Relaxed structures from a DFT study of interstitial Cu at the coherent twin boundary on (111) in CdTe (F-43m)

They can include metastable forms and reference structures, such as a clean host or a free molecule. Learned potentials proposed many of the starting structures, and made any amorphous part.

A guest at one site (Cd120CuTe120, charge +1), relaxed in r2SCAN:
241
Lattice="13.9106 -8.0313 0 0 16.0625 0 0 0 37.8799" pbc="T T T"
Te 11.568 -3.997 2.815
Te 4.643 -0.03 2.812
Te 9.277 -0.004 2.816
Te 6.979 4.035 2.815
Te 11.592 4.002 2.814
Te -0.001 8.038 2.822
Te 4.638 8.038 2.822
Te 9.271 8.027 2.816
Te 13.905 8.001 2.812
Te 2.318 12.045 2.821
Te 6.955 12.033 2.814
Te 2.318 4.026 2.877
Cd 13.82 -5.398 3.705
Cd 4.728 2.633 3.705
Cd 6.974 -1.358 3.752
Cd 11.597 -1.32 3.779
Cd 9.282 2.665 3.764
Cd 6.951 6.711 3.779
Cd 11.574 6.673 3.752
Cd 2.319 6.752 3.796
Cd 0.002 10.714 3.775
Cd 4.635 10.714 3.775
Cd 9.265 10.696 3.764
Cd 2.319 14.713 3.769
Cu 2.318 2.994 5.308
Te 9.295 -5.339 6.605
Te 6.945 -1.365 6.594
Te 11.583 -1.322 6.614
Te 0.034 2.721 6.607
Te 4.603 2.722 6.607
Te 9.253 2.692 6.605
Te 13.901 2.677 6.613
Te 2.318 6.728 6.627
Te 6.965 6.709 6.614
Te 11.603 6.666 6.594
Te 4.647 10.708 6.613
Te 2.318 14.702 6.609
Cd 9.278 -2.666 7.587
Cd 13.907 -2.606 7.6
Cd 2.319 1.255 7.649
Cd 7.011 1.269 7.58
Cd 11.576 1.355 7.578
Cd 4.641 5.426 7.6
Cd 9.27 5.365 7.587
Cd 11.536 9.3 7.581
Cd 2.319 9.41 7.592
Cd 6.972 9.386 7.578
Cd 0.002 13.369 7.591
Cd 4.635 13.369 7.591
Te 11.605 -6.675 10.402
Te 4.638 -2.667 10.42
Te 9.272 -2.661 10.417
Te 2.318 1.346 10.446
Te 6.943 1.356 10.402
Te 11.588 1.353 10.413
Te 0 5.375 10.425
Te 4.638 5.375 10.425
Te 9.276 5.37 10.417
Te 2.319 9.39 10.424
Te 6.96 9.384 10.413
Te -0.001 13.396 10.42
Cd 9.276 -5.34 11.367
Cd 13.908 -5.328 11.38
Cd 6.953 -1.323 11.373
Cd 11.585 -1.319 11.378
Cd 4.639 2.703 11.38
Cd 9.272 2.691 11.367
Cd 13.905 2.687 11.379
Cd 2.319 6.717 11.382
Cd 6.963 6.712 11.378
Cd 11.594 6.708 11.373
Cd 4.642 10.719 11.379
Cd 2.319 14.716 11.387
Te 9.278 -5.347 14.196
Te 2.319 -1.332 14.212
Te 6.957 -1.328 14.2
Te 11.592 -1.329 14.205
Te 0 2.685 14.204
Te 4.638 2.685 14.204
Te 9.27 2.685 14.196
Te 13.909 2.686 14.206
Te 2.319 6.703 14.208
Te 6.956 6.702 14.205
Te 11.591 6.704 14.2
Te 4.639 10.717 14.206
Cd 13.908 -8.025 15.158
Cd 6.96 -4.007 15.151
Cd 11.591 -4.006 15.157
Cd 4.639 0.006 15.158
Cd 9.275 0.01 15.157
Cd 2.319 4.025 15.157
Cd 6.957 4.026 15.157
Cd 11.588 4.024 15.151
Cd -0.001 8.041 15.16
Cd 4.638 8.041 15.16
Cd 9.273 8.042 15.157
Cd 2.319 12.051 15.16
Te 6.958 -4.01 17.984
Te 11.592 -4.011 17.988
Te 0 0.004 17.989
Te 4.638 0.004 17.989
Te 9.274 0.005 17.988
Te 2.319 4.019 17.988
Te 6.955 4.02 17.988
Te 11.59 4.021 17.984
Te 0 8.036 17.991
Te 4.637 8.036 17.991
Te 9.274 8.037 17.988
Te 2.319 12.051 17.991
Cd 11.592 -6.688 18.938
Cd 4.639 -2.674 18.936
Cd 9.274 -2.672 18.937
Cd 2.319 1.342 18.937
Cd 6.956 1.343 18.938
Cd 11.592 1.345 18.937
Cd 0 5.358 18.937
Cd 4.637 5.358 18.938
Cd 9.274 5.359 18.937
Cd 13.909 5.357 18.936
Cd 2.319 9.373 18.939
Cd 6.956 9.376 18.937
Te 11.593 -6.692 21.773
Te 4.638 -2.677 21.772
Te 9.274 -2.676 21.772
Te 2.319 1.339 21.772
Te 6.955 1.34 21.773
Te 11.592 1.34 21.772
Te 0 5.355 21.772
Te 4.637 5.355 21.772
Te 9.274 5.355 21.772
Te 2.319 9.37 21.774
Te 6.956 9.371 21.772
Te -0.001 13.386 21.772
Cd 9.274 -5.353 22.718
Cd 2.318 -1.339 22.715
Cd 6.955 -1.338 22.717
Cd 11.592 -1.337 22.716
Cd 0 2.678 22.717
Cd 4.637 2.678 22.717
Cd 9.273 2.678 22.718
Cd 2.318 6.693 22.718
Cd 6.955 6.694 22.716
Cd 11.592 6.694 22.717
Cd 0 10.709 22.717
Cd 4.637 10.709 22.717
Te 6.955 -1.34 25.556
Te 11.593 -1.342 25.555
Te 0 2.675 25.556
Te 4.636 2.675 25.556
Te 9.273 2.674 25.556
Te 2.318 6.689 25.556
Te 6.955 6.69 25.555
Te 11.592 6.691 25.556
Te 0 10.705 25.556
Te 4.637 10.705 25.556
Te 9.274 10.705 25.556
Te 2.318 14.722 25.555
Cd 11.593 -4.019 26.501
Cd 4.636 -0.002 26.501
Cd 9.275 -0.004 26.502
Cd 2.318 4.013 26.503
Cd 6.954 4.013 26.501
Cd 11.592 4.013 26.498
Cd 0 8.027 26.502
Cd 4.636 8.027 26.502
Cd 9.272 8.028 26.502
Cd 2.318 12.044 26.498
Cd 6.955 12.044 26.498
Cd 0 16.06 26.501
Te 11.593 -4.023 29.35
Te 4.637 -0.004 29.35
Te 6.955 4.008 29.35
Te 11.592 4.01 29.346
Te 9.27 8.023 29.35
Te 2.318 12.042 29.346
Te 6.955 12.041 29.346
Te 0 16.058 29.35
Te 9.278 -0.008 29.35
Te 2.318 4.009 29.352
Te 0.001 8.023 29.35
Te 4.635 8.023 29.35
Cd 6.956 -1.344 30.282
Cd 11.596 -1.348 30.29
Cd 0 2.672 30.29
Cd 4.636 2.672 30.29
Cd 9.275 2.67 30.283
Cd 2.318 6.685 30.291
Cd 6.952 6.684 30.29
Cd 11.591 6.687 30.282
Cd 0 10.702 30.281
Cd 4.637 10.702 30.281
Cd 9.273 10.701 30.283
Cd 2.318 14.718 30.283
Te 11.598 -1.353 33.138
Te 6.956 -1.348 33.128
Te 0 2.67 33.139
Te 4.636 2.67 33.139
Te 9.276 2.667 33.129
Te 2.318 6.682 33.14
Te 6.949 6.678 33.138
Te 11.591 6.683 33.128
Te 0 10.699 33.126
Te 4.637 10.699 33.126
Te 9.271 10.698 33.129
Te 2.318 14.713 33.13
Cd 9.273 -2.688 34.061
Cd 2.318 1.326 34.06
Cd 6.958 1.328 34.06
Cd 11.594 1.327 34.061
Cd 0.004 5.344 34.082
Cd 4.633 5.344 34.081
Cd 9.274 5.344 34.062
Cd 13.909 5.343 34.06
Cd 2.318 9.364 34.061
Cd 6.953 9.359 34.061
Cd 11.589 9.359 34.06
Cd 4.639 13.375 34.06
Te 9.271 -2.689 36.91
Te 2.318 1.288 36.92
Te 6.963 1.326 36.911
Te 11.596 1.322 36.91
Te 0.002 5.343 36.941
Te 4.634 5.343 36.941
Te 9.276 5.342 36.91
Te 13.907 5.333 36.909
Te 2.318 9.366 36.911
Te 6.952 9.353 36.91
Te 11.584 9.358 36.911
Te 4.64 13.365 36.909
Cd 11.582 -4.032 37.843
Cd 4.66 -0.028 37.841
Cd 9.281 -0.015 37.848
Cd 2.318 3.962 37.772
Cd 6.966 3.999 37.843
Cd 11.59 3.996 37.848
Cd 9.267 8.017 37.848
Cd 13.887 8.004 37.841
Cd 6.958 12.027 37.847
Cd 0.007 8.034 37.856
Cd 4.63 8.034 37.856
Cd 2.318 12.041 37.855

A guest at one site (Cd120CuTe120, charge +1), relaxed in r2SCAN:
241
Lattice="13.9106 -8.0313 0 0 16.0625 0 0 0 37.8799" pbc="T T T"
Te 11.56 -3.999 2.806
Te 0.037 0.019 2.793
Te 4.601 0.019 2.793
Te 9.253 0.016 2.821
Te 13.906 -0.029 2.82
Te 2.318 3.974 2.793
Te 6.987 4.032 2.806
Te 11.618 4.025 2.821
Te 4.642 8.003 2.82
Te 9.295 8.047 2.821
Te 2.318 12.009 2.806
Te 6.929 12.056 2.821
Cu 2.319 1.338 2.97
Cd 9.251 -5.341 3.788
Cd 13.817 -5.301 3.838
Cd 7.01 -1.37 3.848
Cd 11.569 -1.328 3.788
Cd 4.731 2.73 3.838
Cd 9.296 2.691 3.788
Cd 6.979 6.703 3.789
Cd 11.539 6.661 3.848
Cd 2.319 6.755 3.848
Cd 0.002 10.681 3.788
Cd 4.635 10.681 3.788
Cd 2.319 14.614 3.839
Te 13.906 -5.352 6.645
Te 9.265 -5.347 6.619
Te 11.581 -1.335 6.618
Te 4.643 2.68 6.644
Te 9.283 2.684 6.618
Te 6.967 6.696 6.619
Te 0.003 10.696 6.618
Te 4.635 10.696 6.618
Te 2.319 14.717 6.645
Te 6.939 -1.329 6.652
Te 2.319 6.673 6.652
Te 11.609 6.702 6.652
Cd 11.573 -6.676 7.601
Cd 9.271 -2.675 7.592
Cd 13.886 -2.669 7.601
Cd 2.319 1.339 7.592
Cd 11.593 1.338 7.592
Cd 6.976 1.355 7.601
Cd 4.662 5.362 7.601
Cd 9.278 5.356 7.592
Cd 2.319 9.365 7.592
Cd 6.956 9.37 7.592
Cd 0.005 13.359 7.601
Cd 4.633 13.359 7.601
Te 11.59 -6.69 10.429
Te 9.274 -2.676 10.422
Te 13.908 -2.675 10.429
Te 2.319 1.339 10.421
Te 6.959 1.341 10.429
Te 11.593 1.339 10.423
Te 4.641 5.357 10.429
Te 9.275 5.356 10.422
Te 2.319 9.37 10.423
Te 6.956 9.371 10.423
Te 0.001 13.383 10.429
Te 4.638 13.383 10.429
Cd 9.27 -5.351 11.382
Cd 2.319 -1.338 11.38
Cd 6.957 -1.338 11.38
Cd 11.589 -1.336 11.382
Cd 0 2.679 11.38
Cd 4.638 2.678 11.38
Cd 9.278 2.68 11.382
Cd 2.319 6.695 11.38
Cd 6.96 6.696 11.382
Cd 11.592 6.693 11.38
Cd 0 10.705 11.382
Cd 4.638 10.705 11.382
Te 9.274 -5.352 14.21
Te 2.319 -1.336 14.208
Te 6.956 -1.337 14.208
Te 11.592 -1.336 14.21
Te 0.001 2.679 14.208
Te 4.637 2.679 14.208
Te 9.275 2.68 14.21
Te 2.319 6.694 14.208
Te 6.957 6.695 14.21
Te 11.593 6.695 14.208
Te 0.001 10.709 14.21
Te 4.637 10.709 14.21
Cd 6.955 -4.013 15.159
Cd 11.593 -4.014 15.158
Cd 0.001 0.002 15.159
Cd 4.638 0.002 15.159
Cd 9.273 0.002 15.159
Cd 2.319 4.018 15.159
Cd 6.956 4.017 15.158
Cd 11.593 4.018 15.159
Cd 0.001 8.032 15.159
Cd 4.637 8.032 15.159
Cd 9.275 8.034 15.159
Cd 2.319 12.049 15.158
Te 6.956 -4.013 17.991
Te 11.593 -4.013 17.99
Te 0.001 0.003 17.991
Te 4.637 0.003 17.991
Te 9.274 0.003 17.991
Te 2.319 4.018 17.991
Te 6.955 4.018 17.99
Te 11.593 4.019 17.991
Te 0.001 8.034 17.991
Te 4.637 8.034 17.991
Te 9.275 8.034 17.991
Te 2.319 12.05 17.99
Cd 11.593 -6.69 18.937
Cd 4.637 -2.674 18.937
Cd 9.275 -2.675 18.936
Cd 2.319 1.341 18.937
Cd 6.955 1.341 18.937
Cd 11.593 1.341 18.936
Cd 0 5.357 18.937
Cd 4.637 5.357 18.937
Cd 9.274 5.357 18.936
Cd 2.319 9.373 18.936
Cd 6.956 9.372 18.936
Cd 0.001 13.388 18.937
Te 11.593 -6.69 21.773
Te 4.637 -2.674 21.773
Te 9.274 -2.675 21.772
Te 2.319 1.341 21.773
Te 6.955 1.341 21.773
Te 11.592 1.341 21.772
Te 0 5.357 21.773
Te 4.637 5.357 21.773
Te 9.274 5.357 21.772
Te 2.319 9.373 21.772
Te 6.956 9.372 21.772
Te 0 13.388 21.773
Cd 9.274 -5.352 22.714
Cd 2.319 -1.336 22.714
Cd 6.956 -1.336 22.714
Cd 11.592 -1.336 22.714
Cd 0 2.68 22.714
Cd 4.637 2.68 22.714
Cd 9.274 2.68 22.713
Cd 2.319 6.696 22.714
Cd 6.955 6.696 22.714
Cd 11.592 6.695 22.714
Cd 0 10.711 22.714
Cd 4.637 10.711 22.714
Te 9.273 -5.352 25.554
Te 2.318 -1.338 25.554
Te 6.956 -1.337 25.554
Te 11.592 -1.336 25.554
Te -0.001 2.679 25.554
Te 4.638 2.679 25.554
Te 9.274 2.679 25.554
Te 2.318 6.695 25.554
Te 6.955 6.695 25.554
Te 11.591 6.694 25.554
Te 0 10.71 25.554
Te 4.637 10.71 25.554
Cd 6.955 -4.014 26.496
Cd 11.591 -4.013 26.495
Cd 0 0.001 26.494
Cd 4.637 0.001 26.494
Cd 9.274 0.002 26.496
Cd 2.318 4.018 26.494
Cd 6.956 4.018 26.495
Cd 11.592 4.017 26.496
Cd 0 8.033 26.496
Cd 4.637 8.033 26.496
Cd 9.273 8.033 26.496
Cd 2.318 12.047 26.495
Te 6.954 -4.015 29.345
Te 11.588 -4.013 29.345
Te 0 0 29.343
Te 4.637 0 29.343
Te 9.273 0.002 29.345
Te 2.318 4.016 29.343
Te 6.959 4.018 29.345
Te 11.593 4.016 29.345
Te -0.001 8.031 29.345
Te 4.637 8.031 29.345
Te 9.274 8.033 29.345
Te 2.318 12.043 29.345
Cd 9.272 -5.354 30.281
Cd 13.908 -5.352 30.272
Cd 6.955 -1.338 30.277
Cd 11.591 -1.336 30.281
Cd 4.639 2.679 30.271
Cd 9.275 2.678 30.281
Cd 2.318 6.693 30.277
Cd 6.956 6.695 30.281
Cd 11.592 6.693 30.277
Cd -0.001 10.707 30.281
Cd 4.638 10.707 30.281
Cd 2.318 14.722 30.271
Te 13.904 -5.351 33.12
Te 6.956 -1.339 33.125
Te 11.59 -1.336 33.129
Te 4.642 2.68 33.12
Te 9.277 2.677 33.129
Te 13.909 2.673 33.129
Te 2.318 6.693 33.125
Te 6.957 6.695 33.129
Te 11.591 6.692 33.125
Te 4.638 10.705 33.129
Te 9.27 10.708 33.129
Te 2.318 14.717 33.119
Cd 2.318 1.338 34.017
Cd 4.639 -2.68 34.052
Cd 9.273 -2.677 34.059
Cd 6.958 1.337 34.052
Cd 11.592 1.338 34.07
Cd -0.001 5.356 34.052
Cd 4.637 5.356 34.052
Cd 9.274 5.354 34.059
Cd 13.908 5.352 34.052
Cd 2.318 9.369 34.059
Cd 6.955 9.369 34.07
Cd 11.589 9.368 34.052
Te 9.274 -2.678 36.911
Te 13.907 -2.673 36.905
Te 2.318 1.337 36.876
Te 6.961 1.338 36.905
Te 11.592 1.338 36.923
Te 13.908 5.348 36.905
Te 4.64 5.358 36.905
Te 9.273 5.353 36.911
Te 2.318 9.369 36.911
Te 6.955 9.369 36.923
Te 11.586 9.369 36.905
Te 4.639 13.379 36.905
Cd 6.96 -4.015 37.85
Cd 11.594 -4.018 37.835
Cd 4.637 -0.001 37.791
Cd 9.274 -0.006 37.849
Cd 2.318 4.015 37.792
Cd 6.953 4.014 37.834
Cd 11.587 4.017 37.85
Cd 0.004 8.033 37.849
Cd 4.632 8.033 37.849
Cd 9.273 8.025 37.85
Cd 2.318 12.049 37.834
Cd -0.001 16.061 37.792

A guest at one site (Cd120CuTe120, charge +1), relaxed in r2SCAN:
241
Lattice="13.9106 -8.0313 0 0 16.0625 0 0 0 37.8799" pbc="T T T"
Te 6.955 -4.015 2.824
Te 11.589 -4.013 2.824
Te 0 0 2.822
Te 4.638 0 2.822
Te 9.274 0.001 2.824
Te 2.319 4.017 2.822
Te 6.959 4.018 2.824
Te 11.593 4.016 2.824
Te 0 8.031 2.824
Te 4.638 8.031 2.824
Te 9.274 8.033 2.824
Te 2.319 12.043 2.824
Cd 13.908 -5.352 3.749
Cd 4.64 2.679 3.749
Cd 2.319 14.721 3.749
Cd 9.272 -5.354 3.759
Cd 6.956 -1.338 3.756
Cd 11.591 -1.336 3.759
Cd 9.276 2.678 3.759
Cd 2.319 6.693 3.756
Cd 6.957 6.695 3.759
Cd 11.592 6.693 3.756
Cd -0.001 10.707 3.759
Cd 4.638 10.707 3.759
Te 13.905 -5.351 6.598
Te 6.957 -1.339 6.605
Te 11.591 -1.335 6.608
Te 4.643 2.681 6.598
Te 9.277 2.677 6.607
Te 13.909 2.675 6.608
Te 2.319 6.695 6.605
Te 6.957 6.696 6.607
Te 11.59 6.692 6.604
Te 4.639 10.706 6.607
Te 9.271 10.708 6.608
Te 2.319 14.718 6.598
Cd 4.639 -2.679 7.535
Cd 9.276 -2.678 7.542
Cd 2.319 1.339 7.5
Cd 6.958 1.338 7.535
Cd 0 5.357 7.535
Cd 4.637 5.357 7.535
Cd 9.272 5.353 7.542
Cd 13.908 5.353 7.535
Cd 2.319 9.372 7.542
Cd 11.59 9.369 7.535
Cd 11.592 1.339 7.553
Cd 6.956 9.37 7.553
Te 9.272 -2.676 10.399
Te 13.908 -2.672 10.394
Te 2.318 1.338 10.365
Te 6.961 1.338 10.394
Te 11.592 1.339 10.411
Te 13.907 5.349 10.394
Te 4.639 5.359 10.394
Te 9.274 5.355 10.399
Te 2.318 9.369 10.399
Te 6.955 9.37 10.411
Te 11.586 9.37 10.393
Te 4.64 13.38 10.393
Cd 9.273 -5.349 11.338
Cd 2.318 -1.339 11.279
Cd 6.952 -1.337 11.323
Cd 11.587 -1.341 11.338
Cd -0.001 2.677 11.28
Cd 4.637 2.677 11.28
Cd 9.274 2.683 11.338
Cd 2.318 6.69 11.323
Cd 6.96 6.69 11.338
Cd 11.594 6.694 11.323
Cd 0.004 10.705 11.338
Cd 4.632 10.705 11.338
Te 6.986 -1.356 14.174
Te 2.318 -1.297 14.16
Te 11.618 -1.348 14.188
Te 0.036 2.656 14.161
Te 4.601 2.656 14.161
Te 9.252 2.66 14.188
Te 13.906 2.704 14.188
Te 2.318 6.729 14.174
Te 6.929 6.683 14.188
Te 11.561 6.675 14.174
Te 4.641 10.735 14.188
Te 9.295 10.691 14.188
Cu 2.318 1.338 14.337
Cd 6.979 -4.027 15.156
Cd 11.538 -3.984 15.216
Cd 4.729 -0.054 15.207
Cd 9.295 -0.015 15.156
Cd 7.009 4.047 15.216
Cd 11.568 4.004 15.156
Cd 2.318 4.123 15.206
Cd 9.252 8.017 15.156
Cd 13.817 7.977 15.206
Cd 0.002 8.058 15.156
Cd 4.635 8.057 15.156
Cd 2.318 11.984 15.216
Te 6.967 -4.02 17.986
Te 11.609 -4.026 18.021
Te 4.642 -0.004 18.013
Te 9.283 -0.008 17.986
Te 2.318 4.022 18.013
Te 6.938 4.006 18.021
Te 11.58 4.012 17.986
Te 0.002 8.043 17.986
Te 4.634 8.043 17.987
Te 9.264 8.023 17.986
Te 13.905 8.028 18.013
Te 2.318 12.066 18.021
Cd 4.662 -2.687 18.965
Cd 9.277 -2.679 18.956
Cd 2.318 1.338 18.953
Cd 6.976 1.321 18.965
Cd 11.592 1.339 18.955
Cd 13.885 5.345 18.965
Cd 0.004 5.381 18.965
Cd 4.632 5.38 18.965
Cd 9.27 5.352 18.956
Cd 2.318 9.374 18.956
Cd 6.955 9.37 18.955
Cd 11.572 9.352 18.965
Te 4.641 -2.678 21.788
Te 9.276 -2.678 21.782
Te 2.318 1.339 21.778
Te 6.958 1.336 21.788
Te 11.592 1.339 21.781
Te 0.001 5.358 21.788
Te 4.636 5.358 21.788
Te 9.271 5.353 21.782
Te 13.907 5.353 21.788
Te 2.318 9.373 21.782
Te 6.955 9.37 21.781
Te 11.59 9.367 21.788
Cd 9.271 -5.354 22.739
Cd 2.318 -1.34 22.734
Cd 6.96 -1.341 22.742
Cd 11.591 -1.336 22.739
Cd -0.001 2.678 22.734
Cd 4.638 2.677 22.734
Cd 9.276 2.677 22.74
Cd 13.909 2.675 22.74
Cd 2.318 6.699 22.742
Cd 6.957 6.695 22.739
Cd 11.587 6.69 22.742
Cd 4.638 10.706 22.74
Te 9.274 -5.354 25.567
Te 2.319 -1.338 25.563
Te 6.956 -1.339 25.569
Te 11.592 -1.338 25.567
Te 0 2.677 25.563
Te 4.637 2.677 25.563
Te 9.274 2.677 25.568
Te 2.319 6.694 25.57
Te 6.956 6.693 25.567
Te 11.591 6.692 25.569
Te 0 10.708 25.567
Te 4.637 10.708 25.568
Cd 6.955 -4.016 26.523
Cd 11.593 -4.016 26.52
Cd 0.001 0 26.519
Cd 4.636 0 26.519
Cd 9.274 0.001 26.523
Cd 2.319 4.015 26.519
Cd 6.955 4.016 26.52
Cd 11.592 4.015 26.523
Cd -0.001 8.032 26.523
Cd 4.638 8.032 26.523
Cd 9.273 8.032 26.523
Cd 2.319 12.048 26.52
Te 6.956 -4.015 29.36
Te 11.593 -4.015 29.357
Te 0.001 0.001 29.357
Te 4.637 0.001 29.357
Te 9.274 0.001 29.36
Te 2.319 4.016 29.357
Te 6.956 4.016 29.357
Te 11.593 4.016 29.36
Te 0 8.032 29.36
Te 4.638 8.032 29.36
Te 9.274 8.032 29.36
Te 2.319 12.048 29.357
Cd 9.275 -5.353 30.305
Cd 2.319 -1.338 30.304
Cd 6.955 -1.338 30.305
Cd 11.593 -1.339 30.305
Cd 0.001 2.678 30.304
Cd 4.637 2.677 30.304
Cd 9.274 2.678 30.305
Cd 2.319 6.692 30.305
Cd 6.956 6.693 30.305
Cd 11.593 6.694 30.305
Cd 0.001 10.709 30.305
Cd 4.637 10.709 30.305
Te 9.274 -5.353 33.141
Te 2.319 -1.338 33.14
Te 6.955 -1.338 33.14
Te 11.592 -1.338 33.141
Te 0 2.678 33.14
Te 4.637 2.678 33.14
Te 9.274 2.678 33.141
Te 2.319 6.692 33.14
Te 6.956 6.693 33.141
Te 11.593 6.694 33.14
Te 0.001 10.709 33.141
Te 4.637 10.709 33.141
Cd 11.593 -6.692 34.082
Cd 4.637 -2.677 34.082
Cd 9.273 -2.676 34.082
Cd 2.319 1.339 34.081
Cd 6.956 1.339 34.082
Cd 11.593 1.339 34.082
Cd 0 5.355 34.082
Cd 4.638 5.355 34.082
Cd 9.275 5.355 34.082
Cd 2.319 9.369 34.082
Cd 6.956 9.37 34.082
Cd 0.001 13.386 34.082
Te 11.592 -6.691 36.922
Te 4.637 -2.677 36.922
Te 9.273 -2.676 36.922
Te 2.319 1.339 36.921
Te 6.956 1.34 36.922
Te 11.593 1.339 36.922
Te 0 5.354 36.922
Te 4.638 5.354 36.922
Te 9.275 5.355 36.922
Te 2.319 9.369 36.922
Te 6.956 9.37 36.922
Te 0.001 13.386 36.922
Cd 6.955 -4.015 37.859
Cd 11.591 -4.014 37.859
Cd 0 0.001 37.858
Cd 4.637 0 37.858
Cd 9.274 0.001 37.859
Cd 2.319 4.016 37.858
Cd 6.957 4.017 37.859
Cd 11.593 4.016 37.859
Cd 0 8.031 37.86
Cd 4.638 8.031 37.859
Cd 9.274 8.032 37.859
Cd 2.319 12.046 37.859
